Crystal record: Ca6AlSnO2 (Fm-3m)

This crystal was derived from Ca3AlO (Pm-3m; itself a constructed crystal) by replacing 50% of the Al by Fe in an ordered pattern, then replacing Fe by Sn.

How was it computed?
We optimised the atoms and lattice with plane-wave r2SCAN in VASP, keeping the symmetry. We then ran the hybrid HSE06 (VASP) on the result. For comparison we relaxed it with PBEsol (Quantum ESPRESSO) and the machine-learned potential PET-OMat-S.

Computing times, on virtual CPUs of a shared Intel Xeon server
Method | k-points | One run
r2SCAN (VASP) | 7×7×7 | not given
r2SCAN (GPAW) | 7×7×7 | 26 min on 8 CPUs
PBEsol (Quantum ESPRESSO) | 7×7×7 | not given
LAK (VASP) | 7×7×7 | not given
MGGAC (VASP) | 7×7×7 | not given
HSE06 (VASP) | 6×6×6 | not given
PET-OMat-S | n/a | under 1 s on 1 CPU
One run is the wall time to compute the 10-atom cell from scratch, at fixed geometry with those k-points, plus any analysis of its bands, orbitals and charges, which differs between methods. HSE06 (VASP) takes its exact exchange from every second k-point along each axis.

HSE06 tends to make a metal's bands too wide and its moments too large, so a GGA is often nearer to measurement. The density of states is a broadened average over interpolated bands, and can be 20% or more from the value at the Fermi level itself.

Where are the atoms?
{"space_group": "Fm-3m (No. 225)", "abc_angstrom": [9.653, 9.653, 9.653], "angles": [90, 90, 90], "sites": [["O", "8c", 0.25, 0.25, 0.25], ["Sn", "4a", 0, 0, 0], ["Al", "4b", 0, 0, 0.5], ["Ca", "24d", 0, 0.25, 0.25]]}

What does the calculation predict?
Property | Method and value
Formation energy (eV/atom) | r2SCAN gives −1.598, PBEsol gives −1.509
Volume per atom (Å³) | r2SCAN gives 22.49, PBEsol gives 21.78, PET-OMat-S gives 22.77
Bulk modulus (GPa) | PET-OMat-S gives 51
Density of states at E_F (states/eV per atom) | r2SCAN gives 0.57, HSE06 gives 0.47, PBEsol gives 0.62

It has no band gap in r2SCAN. It has none in HSE06 either.

What is known of its stability?
At 0 K, PET-OMat-S finds no imaginary vibration in a supercell of 80 atoms.